Relaxed point defects in ZnS2F2O6 (R-3)

Each is one defect in a periodic cell, named by the atoms that it adds and removes. Nearby atoms may have rearranged, and its site needn't be the most stable one. Unless it was free, the lattice is the bulk crystal's, which may come from another functional.

S in place of one F atom (F11O36S13Zn6, charge +1), loosely relaxed in r2SCAN+rVV10:
66
Lattice="-9.834 0 0 -4.917 -5.6777 -6.8545 -2.4585 -7.0971 6.8545" pbc="T T T"
O -11.346 -5.391 -5.594
O -8.581 -4.578 -5.523
O -6.283 -5.151 -4.767
F -14.663 -8.794 -3.774
F -9.727 -8.662 -3.825
F -12.119 -4.158 -3.735
S -6.332 -6.296 -3.456
F -7.743 -3.783 -3.476
F -9.827 -5.695 -3.19
O -3.789 -5.546 -1.892
S -5.216 -5.683 -1.789
S -9.898 -5.687 -1.631
S -7.307 -1.366 -1.561
S -12.255 -9.979 -1.527
S -2.361 -1.366 -1.484
S -7.414 -10.021 -1.448
O -13.096 -8.836 -1.272
O -10.486 -6.966 -1.318
O -10.744 -4.553 -1.342
O -2.987 -2.645 -1.26
O -5.894 -1.344 -1.281
O -12.842 -11.25 -1.178
O -6.003 -9.868 -1.201
O -8.205 -8.846 -1.186
O -5.674 -6.956 -1.201
O -8.525 -5.54 -1.235
O -5.841 -4.485 -1.247
O -7.978 -2.585 -1.203
O -10.881 -9.838 -1.107
O -10.82 -1.286 -1.046
O -7.984 -11.252 -0.942
Zn -14.761 -8.527 -0.066
Zn -9.851 -8.427 -0.052
Zn -2.485 -4.254 -0.113
Zn -7.398 -4.264 -0.007
Zn -9.597 -0.063 0.033
Zn -4.894 -0.075 -0.045
O -11.72 -5.829 1.041
O -9.083 -4.057 1.047
O -4.134 -4.055 1.036
O -14.108 -10.079 1.146
O -13.702 -7.209 1.091
O -6.565 -8.258 1.191
O -11.496 -8.24 1.173
O -8.772 -7.238 1.196
O -6.797 -5.834 1.211
O -11.253 -3.004 1.248
O -6.303 -2.974 1.196
O -4.279 -1.631 1.177
O -16.04 -11.553 1.304
O -9.244 -1.64 1.296
O -9.219 -10.021 1.372
S -12.313 -7.081 1.445
S -7.372 -7.114 1.535
S -9.842 -2.938 1.534
S -4.893 -2.904 1.477
S -14.633 -11.348 1.573
S -9.86 -11.161 1.908
F -12.319 -7.015 3
F -7.378 -7.134 3.095
F -9.831 -8.4 3.738
F -4.732 -8.364 3.823
F -7.242 -4.349 3.774
F -2.584 -4.497 3.86
O -10.471 -7.261 5.683
O -5.616 -7.322 5.747

S in place of one F atom (F11O36S13Zn6, charge +3), loosely relaxed in r2SCAN+rVV10:
66
Lattice="-9.834 0 0 -4.917 -5.6777 -6.8545 -2.4585 -7.0971 6.8545" pbc="T T T"
O -11.343 -5.543 -5.747
O -8.546 -4.629 -5.582
S -12.273 -4.506 -5.394
O -6.257 -5.413 -4.963
S -7.333 -4.194 -5.027
O -14.714 -7.295 -4.218
F -9.797 -8.6 -3.935
F -12.42 -4.621 -3.855
S -6.133 -6.444 -3.667
F -7.553 -4.091 -3.504
F -9.841 -5.54 -3.166
O -13.473 -5.637 -1.673
S -5.068 -5.748 -1.641
S -9.872 -5.588 -1.613
S -7.506 -9.81 -1.491
O -5.795 -1.383 -1.457
S -12.266 -9.908 -1.432
O -5.791 -4.532 -1.4
S -2.252 -1.394 -1.423
O -10.462 -6.868 -1.323
O -7.924 -2.56 -1.323
O -12.817 -11.219 -1.188
O -8.135 -11.092 -1.207
O -6.102 -9.779 -1.161
O -5.619 -6.999 -1.182
O -8.477 -5.456 -1.245
O -10.674 -4.446 -1.234
O -2.913 -2.656 -1.239
O -13.168 -8.821 -1.121
O -8.264 -8.664 -1.088
O -10.913 -9.751 -0.957
O -0.967 -1.304 -0.722
Zn -2.595 -4.363 -0.24
Zn -7.392 -4.164 -0.098
Zn -9.92 -8.293 0.032
Zn -14.776 -8.645 0.167
O -16.095 -11.856 1.014
O -11.763 -5.809 0.994
O -4.182 -4.061 0.966
O -6.304 -2.893 1.035
O -6.852 -5.71 1.11
O -8.986 -3.335 1.101
O -4.23 -1.626 1.069
O -6.607 -8.136 1.229
O -3.889 -7.223 1.218
O -14.268 -10.256 1.263
O -11.49 -8.192 1.331
O -8.817 -7.121 1.268
O -9.081 -10.17 1.373
S -4.902 -2.869 1.374
S -12.33 -7.033 1.525
S -7.403 -6.976 1.544
O -1.59 -3.106 1.514
S -10.083 -3.096 1.933
F -7.339 -6.891 3.09
F -12.29 -6.801 3.063
F -9.917 -3.944 3.187
F -9.654 -8.646 3.513
F -2.616 -4.063 3.81
F -4.323 -8.476 3.937
F -7.218 -4.152 3.874
S -9.648 -8.512 5.055
O -10.344 -7.252 5.26
O -5.541 -7.332 5.607
Zn -11.979 -6.933 6.231
Zn -7.305 -7.196 6.655

S in place of one F atom (F11O36S13Zn6, charge -1), loosely relaxed in r2SCAN+rVV10:
66
Lattice="-9.834 0 0 -4.917 -5.6777 -6.8545 -2.4585 -7.0971 6.8545" pbc="T T T"
O -6.646 -5.401 -5.754
O -11.482 -5.377 -5.689
F -14.732 -8.715 -3.867
F -7.491 -4.273 -3.824
F -12.232 -4.126 -3.843
F -9.878 -8.381 -3.676
S -4.88 -5.764 -3.374
F -9.878 -5.701 -3.136
S -12.305 -9.917 -1.583
S -7.375 -9.923 -1.56
S -9.861 -5.689 -1.569
S -7.38 -1.471 -1.566
S -2.482 -1.439 -1.573
S -4.926 -5.696 -1.49
O -12.897 -11.197 -1.277
O -8.462 -5.581 -1.253
O -7.953 -11.205 -1.234
O -10.908 -9.81 -1.238
O -5.982 -9.783 -1.241
O -13.1 -8.772 -1.236
O -8.195 -8.791 -1.207
O -10.455 -6.957 -1.215
O -10.667 -4.544 -1.241
O -7.962 -2.74 -1.237
O -3.073 -2.699 -1.221
O -5.988 -1.326 -1.223
O -1.086 -1.301 -1.241
O -5.631 -4.471 -0.999
O -5.637 -6.883 -0.919
O -3.541 -5.689 -0.929
Zn -9.854 -8.504 -0.011
Zn -4.921 -8.41 0.012
Zn -7.288 -4.362 -0.012
Zn -2.55 -4.328 0.01
Zn -9.84 -0.018 -0.023
O -16.12 -11.436 1.106
O -11.278 -11.438 1.11
O -14.133 -10.053 1.074
O -9.031 -4.08 1.059
O -11.236 -3.047 1.122
O -9.255 -1.669 1.102
O -9.26 -10.086 1.184
O -11.481 -8.279 1.236
O -8.8 -7.242 1.234
O -4.353 -1.535 1.214
O -6.602 -8.27 1.317
O -11.684 -5.86 1.315
O -6.329 -2.947 1.27
O -13.673 -7.272 1.412
O -6.836 -5.84 1.4
O -4.102 -3.937 1.374
S -9.834 -2.946 1.435
S -14.73 -11.305 1.46
S -9.887 -11.349 1.479
S -12.263 -7.135 1.647
S -7.42 -7.132 1.642
S -4.939 -2.794 1.613
F -12.159 -7.17 3.213
F -7.503 -7.186 3.208
F -9.83 -8.564 3.724
F -4.932 -8.545 3.719
F -7.373 -4.223 3.708
F -2.483 -4.237 3.731
O -10.647 -7.417 5.617
O -5.746 -7.379 5.594
Zn -7.396 -7.106 6.802

S in place of one F atom (F11O36S13Zn6, charge +2, atomic moments summing to 0.7 μB), loosely relaxed in r2SCAN+rVV10:
66
Lattice="-9.834 0 0 -4.917 -5.6777 -6.8545 -2.4585 -7.0971 6.8545" pbc="T T T"
O -6.545 -5.328 -5.847
O -11.446 -5.558 -5.686
O -13.74 -4.76 -5.646
S -12.341 -4.498 -5.32
O -14.241 -7.558 -3.989
F -9.832 -8.493 -3.885
F -12.381 -4.536 -3.761
F -7.307 -4.36 -3.837
S -5.487 -6.381 -3.658
F -9.866 -5.495 -3.077
S -7.359 -1.39 -1.656
S -4.893 -5.829 -1.607
S -2.388 -1.473 -1.587
S -12.311 -9.873 -1.495
S -7.518 -9.747 -1.548
S -9.81 -5.58 -1.528
O -5.636 -4.599 -1.474
O -8.196 -11.015 -1.357
O -13.306 -5.732 -1.441
O -5.956 -1.254 -1.375
O -7.943 -2.652 -1.264
O -3 -2.739 -1.257
O -12.85 -11.188 -1.247
O -6.132 -9.779 -1.151
O -10.431 -6.841 -1.225
O -8.398 -5.496 -1.233
O -10.944 -9.686 -1.095
O -13.214 -8.797 -1.147
O -8.253 -8.589 -1.134
O -5.541 -7.018 -1.093
O -10.562 -4.424 -1.078
O -10.847 -1.361 -1.133
Zn -7.233 -4.222 -0.168
Zn -12.333 -4.33 -0.138
Zn -9.896 -8.358 0.091
Zn -4.964 -8.629 0.176
O -6.218 -2.918 1.006
O -11.23 -11.468 1.147
O -6.768 -5.741 1.13
O -4.048 -3.983 1.107
O -4.212 -1.555 1.102
O -14.333 -10.269 1.238
O -9.265 -10.015 1.21
O -3.903 -7.184 1.228
O -11.758 -5.766 1.175
O -11.524 -8.175 1.311
O -6.628 -8.171 1.265
O -8.795 -7.068 1.279
O -8.783 -3.633 1.256
S -9.837 -11.309 1.44
S -4.841 -2.812 1.42
O -11.143 -2.932 1.531
S -12.349 -7.026 1.582
S -7.382 -6.977 1.564
S -9.857 -3.206 2.039
F -12.357 -6.921 3.136
F -7.325 -6.886 3.113
F -9.948 -4.145 3.236
F -9.9 -8.508 3.648
F -4.721 -8.617 3.721
F -7.325 -4.108 3.799
F -2.566 -3.93 3.753
O -5.662 -7.415 5.522
O -10.613 -7.332 5.562
Zn -2.509 -6.873 6.451
Zn -7.331 -7.11 6.728

S in place of one O atom (F12O35S13Zn6, charge +2), loosely relaxed in r2SCAN+rVV10:
66
Lattice="-9.834 0 0 -4.917 -5.6777 -6.8545 -2.4585 -7.0971 6.8545" pbc="T T T"
O -11.383 -5.744 -5.764
O -6.969 -5.38 -5.569
S -11.862 -4.645 -4.994
F -14.98 -8.293 -3.753
F -9.659 -8.32 -3.839
F -12.138 -5.223 -3.584
F -7.551 -4.26 -3.53
F -4.991 -5.349 -3.172
F -9.643 -5.715 -3.055
S -2.444 -1.479 -1.777
S -7.49 -1.457 -1.654
S -5.004 -5.503 -1.617
O -6.05 -1.419 -1.561
S -12.279 -9.982 -1.459
S -9.808 -5.655 -1.494
O -10.874 -1.352 -1.46
S -7.374 -9.96 -1.384
O -5.633 -6.794 -1.418
O -3.048 -2.726 -1.409
O -10.642 -4.501 -1.277
O -5.957 -9.788 -1.19
O -13.113 -8.843 -1.172
O -8.177 -8.791 -1.152
O -10.444 -6.916 -1.201
O -3.612 -5.487 -1.248
O -5.785 -4.379 -1.179
O -8.104 -2.656 -1.156
O -12.883 -11.246 -1.085
O -10.906 -9.85 -1.04
O -8.452 -5.53 -1.035
O -7.929 -11.148 -0.757
Zn -4.985 -8.264 -0.249
Zn -2.477 -4.226 -0.069
Zn -9.809 -8.414 -0.008
Zn -7.404 -4.184 0.125
O -4.253 -1.573 0.965
O -6.479 -8.186 1.126
O -13.678 -7.231 1.102
O -1.446 -2.838 1.082
O -11.438 -8.151 1.225
O -11.729 -5.752 1.176
O -4.091 -3.98 1.183
O -6.271 -2.896 1.241
O -9.388 -1.336 1.249
O -8.719 -7.258 1.267
O -6.784 -5.778 1.263
O -9.036 -3.752 1.318
O -11.541 -11.384 1.465
O -15.471 -11.004 1.498
O -9.457 -10.019 1.463
S -12.307 -7.025 1.498
S -4.853 -2.794 1.474
S -7.317 -7.084 1.553
S -9.934 -2.659 1.558
S -9.986 -11.288 1.791
S -12.772 -10.36 2.095
F -7.26 -7.172 3.106
F -12.4 -7.03 3.054
F -4.902 -8.618 3.514
F -10.209 -8.598 3.671
F -7.295 -4.349 3.851
F -2.599 -4.55 3.953
O -5.672 -7.395 5.404
O -10.594 -7.327 5.625
Zn -7.389 -7.364 6.447
Zn -12.33 -7.256 6.624

S in place of one O atom (F12O35S13Zn6, charge -2), loosely relaxed in r2SCAN+rVV10:
66
Lattice="-9.834 0 0 -4.917 -5.6777 -6.8545 -2.4585 -7.0971 6.8545" pbc="T T T"
O -11.62 -5.748 -5.795
O -6.46 -5.371 -5.603
O -13.679 -4.652 -5.18
S -12.274 -4.944 -4.669
F -14.829 -8.501 -3.857
F -9.779 -8.539 -3.799
F -12.663 -6.6 -3.811
F -7.207 -4.179 -3.705
F -9.7 -5.691 -3.215
F -5.209 -5.904 -2.98
S -12.278 -9.857 -1.663
S -9.831 -5.651 -1.661
S -7.379 -1.4 -1.626
S -7.36 -9.878 -1.53
S -4.978 -5.751 -1.455
O -12.885 -11.142 -1.409
O -13.079 -8.703 -1.409
O -10.663 -4.501 -1.415
O -5.963 -9.716 -1.261
O -10.42 -6.919 -1.33
O -3.567 -5.514 -1.301
O -3.05 -2.543 -1.343
O -5.989 -1.229 -1.327
O -10.903 -9.781 -1.204
O -8.183 -8.736 -1.207
O -8.461 -5.505 -1.232
O -7.938 -2.679 -1.245
O -1.11 -1.105 -1.165
O -7.912 -11.148 -1.131
O -5.785 -4.597 -1.132
O -5.462 -6.997 -0.929
Zn -2.497 -4.161 -0.207
Zn -9.867 -8.481 -0.035
Zn -7.418 -4.219 0.03
Zn -12.468 -12.49 0.108
Zn -16.969 -12.629 0.153
Zn -14.671 -8.666 0.241
O -9.254 -1.675 1.014
O -11.47 -8.04 1.113
O -11.576 -5.63 1.064
O -4.096 -3.953 1.11
O -1.46 -2.954 1.109
O -9.209 -10.052 1.186
O -8.854 -7.147 1.167
O -9.125 -4.066 1.164
O -6.302 -2.966 1.188
O -4.32 -1.546 1.168
O -11.133 -11.514 1.329
O -6.682 -8.214 1.292
O -3.784 -6.898 1.291
O -6.853 -5.789 1.271
S -9.894 -2.872 1.441
S -12.205 -6.86 1.492
S -4.903 -2.813 1.486
S -9.737 -11.337 1.583
S -13.68 -10.015 1.612
S -7.471 -7.055 1.575
F -7.562 -7.03 3.139
F -12.036 -6.832 3.052
F -7.203 -4.193 3.626
F -9.875 -8.568 3.656
F -5 -8.081 3.809
F -2.523 -4.237 3.756
S -4.958 -8.306 5.353
O -10.69 -7.368 5.502
O -5.802 -7.247 5.84

S in place of one O atom (F12O35S13Zn6, charge +1, atomic moments summing to 0.7 μB), loosely relaxed in r2SCAN+rVV10:
66
Lattice="-9.834 0 0 -4.917 -5.6777 -6.8545 -2.4585 -7.0971 6.8545" pbc="T T T"
O -11.482 -5.636 -5.657
O -6.582 -5.39 -5.657
S -12.276 -4.588 -5.096
F -9.715 -8.487 -3.755
F -7.426 -4.256 -3.764
F -14.828 -8.429 -3.74
F -12.37 -4.899 -3.58
F -9.75 -5.68 -3.104
F -5.033 -5.58 -3.108
S -7.4 -1.406 -1.553
S -2.441 -1.394 -1.614
S -12.307 -9.916 -1.536
S -7.321 -9.931 -1.503
S -9.816 -5.66 -1.541
S -4.985 -5.601 -1.55
O -10.646 -4.514 -1.258
O -3.05 -2.667 -1.331
O -10.872 -1.31 -1.302
O -5.985 -1.296 -1.29
O -7.932 -11.196 -1.173
O -10.907 -9.792 -1.222
O -8.13 -8.778 -1.206
O -13.097 -8.748 -1.219
O -10.419 -6.931 -1.219
O -5.59 -6.875 -1.235
O -3.583 -5.518 -1.23
O -5.764 -4.453 -1.172
O -7.993 -2.659 -1.166
O -12.91 -11.163 -1.115
O -5.937 -9.819 -1.099
O -8.439 -5.527 -1.146
Zn -4.927 -8.373 -0.089
Zn -2.465 -4.214 -0.058
Zn -9.807 -8.488 -0.041
Zn -7.393 -4.217 0.073
O -11.265 -11.516 1.185
O -9.305 -10.072 1.204
O -11.49 -8.201 1.22
O -6.499 -8.23 1.238
O -8.732 -7.263 1.22
O -3.84 -7.158 1.231
O -11.664 -5.778 1.157
O -4.09 -4.001 1.188
O -1.414 -2.911 1.171
O -4.277 -1.586 1.15
O -9.267 -1.509 1.221
O -16.074 -11.471 1.316
O -6.781 -5.817 1.259
O -9.045 -3.929 1.263
O -6.282 -2.951 1.271
S -9.863 -11.354 1.536
S -12.265 -7.021 1.542
S -4.871 -2.842 1.544
S -7.347 -7.102 1.576
S -9.867 -2.783 1.557
S -13.605 -10.017 1.798
F -7.367 -7.126 3.136
F -12.252 -6.989 3.1
F -9.933 -8.52 3.745
F -4.94 -8.412 3.674
F -7.426 -4.3 3.767
F -2.338 -4.266 3.798
O -5.669 -7.331 5.615
O -10.623 -7.334 5.674
Zn -7.322 -7.175 6.749
Zn -2.496 -7.126 6.808

S in place of one O atom (F12O35S13Zn6, charge -1, atomic moments summing to 0.7 μB), loosely relaxed in r2SCAN+rVV10:
66
Lattice="-9.834 0 0 -4.917 -5.6777 -6.8545 -2.4585 -7.0971 6.8545" pbc="T T T"
O -11.536 -5.681 -5.856
O -6.476 -5.383 -5.62
S -12.273 -4.767 -4.947
F -14.815 -8.501 -3.818
F -9.77 -8.539 -3.787
F -12.596 -6.056 -3.784
F -7.298 -4.222 -3.737
F -9.75 -5.687 -3.201
F -5.185 -5.872 -2.987
S -12.306 -9.868 -1.589
S -9.848 -5.66 -1.642
S -7.373 -1.426 -1.637
S -7.354 -9.88 -1.513
S -4.997 -5.747 -1.448
O -10.676 -4.508 -1.38
O -3.024 -2.586 -1.358
O -12.893 -11.154 -1.309
O -13.115 -8.726 -1.272
O -10.446 -6.927 -1.309
O -3.585 -5.537 -1.257
O -5.97 -1.291 -1.35
O -7.95 -11.155 -1.196
O -10.915 -9.77 -1.199
O -8.175 -8.737 -1.196
O -8.474 -5.523 -1.23
O -7.958 -2.682 -1.231
O -1.054 -1.182 -1.229
O -5.971 -9.762 -1.147
O -5.79 -4.582 -1.134
O -5.506 -6.996 -0.951
Zn -2.49 -4.193 -0.156
Zn -17.086 -12.695 0.017
Zn -12.348 -12.695 -0.02
Zn -9.859 -8.479 -0.021
Zn -7.422 -4.234 0.025
Zn -14.721 -8.636 0.257
O -11.595 -5.667 1.107
O -4.103 -3.986 1.132
O -1.439 -2.922 1.119
O -9.237 -1.612 1.111
O -11.161 -11.536 1.239
O -9.235 -10.066 1.185
O -11.481 -8.083 1.163
O -8.848 -7.159 1.198
O -9.107 -4.022 1.172
O -6.302 -2.964 1.21
O -4.303 -1.578 1.158
O -6.667 -8.211 1.327
O -3.801 -6.964 1.279
O -6.854 -5.786 1.282
O -16.097 -11.617 1.37
S -12.224 -6.898 1.522
S -9.879 -2.84 1.475
S -4.898 -2.838 1.502
S -9.774 -11.354 1.551
S -7.466 -7.051 1.601
S -13.658 -9.984 1.741
F -12.099 -6.863 3.082
F -7.552 -7.017 3.164
F -9.878 -8.601 3.652
F -7.318 -4.165 3.698
F -4.964 -8.156 3.762
F -2.41 -4.19 3.775
S -4.909 -8.37 5.3
O -10.643 -7.368 5.506
O -5.715 -7.276 5.776

S in place of one Zn atom (F12O36S13Zn5, charge +2), loosely relaxed in r2SCAN+rVV10:
66
Lattice="-9.834 0 0 -4.917 -5.6777 -6.8545 -2.4585 -7.0971 6.8545" pbc="T T T"
S -14.501 -5.741 -6.762
O -11.48 -5.542 -5.669
O -6.572 -5.431 -5.399
S -12.255 -4.419 -5.318
F -9.818 -8.452 -3.808
F -14.724 -8.155 -3.807
F -12.558 -4.507 -3.826
F -7.432 -4.072 -3.656
F -5.059 -5.561 -3.165
F -9.787 -5.607 -3.057
S -2.307 -1.515 -1.662
S -7.34 -9.936 -1.568
S -4.976 -5.627 -1.609
S -12.289 -9.978 -1.51
S -9.814 -5.664 -1.498
S -7.449 -1.447 -1.498
O -10.723 -1.507 -1.388
O -5.592 -6.89 -1.288
O -3.563 -5.558 -1.338
O -2.996 -2.732 -1.301
O -6.081 -1.198 -1.272
O -7.897 -11.247 -1.244
O -10.894 -9.822 -1.203
O -5.952 -9.809 -1.183
O -13.125 -8.85 -1.184
O -8.181 -8.822 -1.242
O -10.397 -6.948 -1.214
O -5.727 -4.465 -1.196
O -12.846 -11.262 -1.114
O -8.424 -5.529 -1.131
O -10.627 -4.526 -1.138
O -8.057 -2.664 -1.127
Zn -4.955 -8.399 -0.077
Zn -2.528 -4.311 -0.084
Zn -9.841 -8.526 -0.002
Zn -7.293 -4.39 0.087
O -16.238 -11.719 1.02
O -13.7 -7.215 1.144
O -1.367 -2.733 1.138
O -4.315 -1.559 1.114
O -9.089 -1.383 1.113
O -9.207 -10.108 1.204
O -6.569 -8.278 1.181
O -11.486 -8.213 1.24
O -8.78 -7.26 1.237
O -11.73 -5.792 1.163
O -4.085 -3.969 1.184
O -6.297 -2.957 1.155
O -11.212 -11.482 1.265
O -14.332 -10.197 1.25
O -6.795 -5.866 1.346
O -8.988 -3.796 1.271
S -12.314 -7.066 1.518
S -4.898 -2.822 1.497
S -9.847 -2.701 1.533
S -9.822 -11.336 1.643
S -7.388 -7.164 1.592
F -7.402 -7.265 3.148
F -12.366 -7.013 3.075
F -4.838 -8.601 3.636
F -2.379 -4.255 3.729
F -7.411 -4.353 3.788
F -10.177 -8.31 3.876
O -5.48 -7.412 5.574
O -10.735 -7.302 5.917
Zn -7.067 -7.098 6.758

S in place of one Zn atom (F12O36S13Zn5, charge +1, atomic moments summing to 0.8 μB), loosely relaxed in r2SCAN+rVV10:
66
Lattice="-9.834 0 0 -4.917 -5.6777 -6.8545 -2.4585 -7.0971 6.8545" pbc="T T T"
O -11.489 -5.525 -5.714
O -6.524 -5.396 -5.533
F -12.527 -4.484 -3.853
F -9.851 -8.429 -3.784
F -7.343 -4.105 -3.721
F -14.776 -8.801 -3.611
F -9.797 -5.64 -3.11
F -5.006 -5.565 -3.107
S -7.465 -9.78 -1.678
S -2.342 -1.434 -1.635
O -8.155 -11.032 -1.549
S -12.298 -9.963 -1.531
S -9.823 -5.643 -1.547
S -4.958 -5.6 -1.548
S -7.475 -1.428 -1.507
O -10.749 -1.341 -1.415
O -6.099 -1.2 -1.273
O -10.911 -9.788 -1.202
O -6.083 -9.803 -1.226
O -13.151 -8.848 -1.215
O -8.194 -8.613 -1.237
O -10.438 -6.905 -1.221
O -5.548 -6.88 -1.236
O -8.431 -5.529 -1.187
O -3.561 -5.469 -1.236
O -10.625 -4.487 -1.231
O -5.775 -4.469 -1.163
O -2.95 -2.666 -1.201
O -12.849 -11.251 -1.149
O -8.11 -2.613 -1.074
Zn -4.997 -8.464 -0.106
Zn -9.836 -8.465 -0.014
Zn -12.224 -4.215 0.043
Zn -7.348 -4.41 0.147
O -16.205 -11.635 0.991
O -13.705 -7.26 1.132
O -4.319 -1.543 1.142
O -11.181 -11.461 1.238
O -14.283 -10.186 1.224
O -9.185 -10.072 1.152
O -6.571 -8.338 1.222
O -11.484 -8.24 1.219
O -11.732 -5.829 1.176
O -4.063 -3.949 1.229
O -6.284 -2.964 1.154
O -11.05 -2.895 1.199
O -8.747 -7.241 1.262
O -6.708 -5.923 1.337
O -8.987 -4.151 1.303
S -14.737 -11.498 1.49
S -12.323 -7.1 1.507
S -4.898 -2.813 1.517
S -9.779 -11.315 1.573
S -7.351 -7.187 1.61
O -8.934 -1.736 1.591
S -9.698 -2.953 1.703
F -12.373 -7.064 3.066
F -7.369 -7.263 3.17
F -2.439 -3.897 3.634
F -4.909 -8.595 3.665
F -10.142 -8.416 3.833
F -7.388 -4.342 3.768
O -5.556 -7.349 5.571
O -10.741 -7.226 5.749
S -12.047 -7.091 6.818
Zn -7.14 -7.078 6.8

F in place of one O atom (F29O83S28Zn14, charge +1), relaxed in r2SCAN+rVV10:
154
Lattice="9.834 8.5165 0 -2.4585 12.7748 0 2.4585 7.0971 13.709" pbc="T T T"
O 0.866 4.55 1.138
O 3.492 5.49 1.149
O 5.461 6.922 1.14
O 0.616 6.958 1.146
O 3.262 8.787 1.16
O 8.194 8.788 1.169
O 1.069 9.829 1.186
O 5.99 9.806 1.157
O 3.07 11.206 1.162
O 7.979 11.204 1.174
O 5.728 13.026 1.177
O 3.519 14.028 1.177
O 8.477 14.052 1.177
O 5.492 15.445 1.191
O 3.249 17.28 1.196
O 8.178 17.333 1.199
O 5.968 18.341 1.179
O 7.942 19.752 1.182
O -1.381 14.097 1.323
O 0.826 12.974 1.352
F 0.647 15.358 1.437
S 0.038 5.685 1.498
S 4.887 5.652 1.499
S 2.469 9.939 1.509
S 7.382 9.935 1.506
S 4.918 14.167 1.523
S 7.36 18.472 1.528
S -0.043 14.006 1.742
F 0.063 5.671 3.051
F 4.851 5.683 3.053
F 2.487 9.95 3.064
F 7.377 9.929 3.061
F 4.907 14.157 3.078
F 7.36 18.491 3.082
F 0.003 14.136 3.257
F 2.453 4.216 3.701
F 0.026 8.528 3.701
F 4.926 8.538 3.719
F 2.473 12.778 3.731
F 7.378 12.775 3.71
F 4.918 17.03 3.701
F 7.387 21.345 3.72
S 2.465 4.248 5.276
S 0.017 8.526 5.267
S 4.924 8.532 5.284
S 2.47 12.778 5.304
S 7.379 12.782 5.275
S 4.924 17.041 5.267
S 7.38 21.31 5.293
O 1.66 5.402 5.584
O 4.331 7.259 5.611
O 1.412 8.652 5.607
O 6.319 8.656 5.622
O 4.117 9.679 5.62
O 1.878 11.506 5.629
O 6.785 11.513 5.615
O 3.865 12.906 5.634
O 8.778 12.903 5.603
O 1.655 13.923 5.625
O 6.576 13.932 5.606
O -0.586 15.756 5.625
O 4.336 15.769 5.607
O 9.26 15.769 5.593
O 1.404 17.151 5.594
O 6.321 17.171 5.596
O 4.114 18.188 5.595
O 9.044 18.191 5.596
O 6.796 20.03 5.597
O 8.779 21.424 5.626
O 6.573 22.452 5.631
Zn 2.471 9.93 6.843
Zn 7.369 9.955 6.844
Zn 4.928 14.216 6.836
Zn 9.842 14.198 6.812
Zn 2.466 18.464 6.817
Zn 7.391 18.46 6.815
Zn 0.002 14.192 6.871
O 3.269 5.948 8.038
O 1.067 6.973 8.028
O 10.426 12.631 8.045
O 8.19 14.474 8.026
O 1.066 15.505 8.044
O 5.994 15.512 8.033
O 3.055 16.9 8.04
O 7.991 16.895 8.023
O 5.74 18.735 8.032
O 3.533 19.751 8.047
O 8.455 19.752 8.041
O 3.057 8.368 8.061
O 0.821 10.204 8.058
O 5.729 10.227 8.075
O 3.523 11.241 8.067
O 8.433 11.244 8.057
O 0.611 12.625 8.056
O 5.511 12.645 8.052
O 3.27 14.482 8.056
O 5.515 21.156 8.055
O 8.175 22.986 8.057
S 2.461 7.093 8.373
S 4.919 11.377 8.393
S 2.463 15.631 8.378
S 7.394 15.628 8.359
S 4.931 19.877 8.375
S 9.849 19.87 8.384
S 7.373 24.138 8.385
F 2.443 7.08 9.94
F 2.452 15.642 9.943
F 7.399 15.63 9.924
F 4.94 19.862 9.942
F 9.846 19.87 9.948
F 7.371 24.136 9.949
F 4.92 11.399 9.961
F 9.752 14.134 10.531
F 4.933 14.401 10.479
F 7.463 18.419 10.519
F 2.575 9.918 10.627
F 2.437 18.54 10.622
F 9.839 22.713 10.585
F 4.818 22.635 10.65
S 4.88 14.335 12.027
S 9.781 14.135 12.084
S 7.449 18.442 12.072
S 9.837 22.715 12.141
S 2.505 9.933 12.178
S 2.45 18.499 12.174
S 4.869 22.689 12.201
O 4.224 13.062 12.262
O 9.188 12.874 12.446
O 11.19 14.241 12.387
O 6.262 14.363 12.433
O 9.01 15.3 12.441
O 4.099 15.478 12.414
O 6.824 17.194 12.431
O 8.838 18.557 12.432
O 6.657 19.614 12.375
O 1.909 8.664 12.506
O 1.695 11.084 12.474
O 6.535 11.075 12.528
O 1.397 14.341 12.482
O 1.85 17.231 12.493
O 3.848 18.611 12.505
O 9.262 21.436 12.477
O 6.271 22.81 12.495
O 9.015 23.85 12.479
O 3.891 10.056 12.586
O 1.659 19.649 12.557
O 4.267 21.442 12.62
Zn 4.833 11.626 13.467
Zn 12.186 15.513 13.59
Zn 5.067 19.819 13.592
Zn 2.445 15.642 13.685
Zn 7.374 15.621 13.66
Zn 9.843 19.873 13.673
Zn 7.375 24.115 13.689
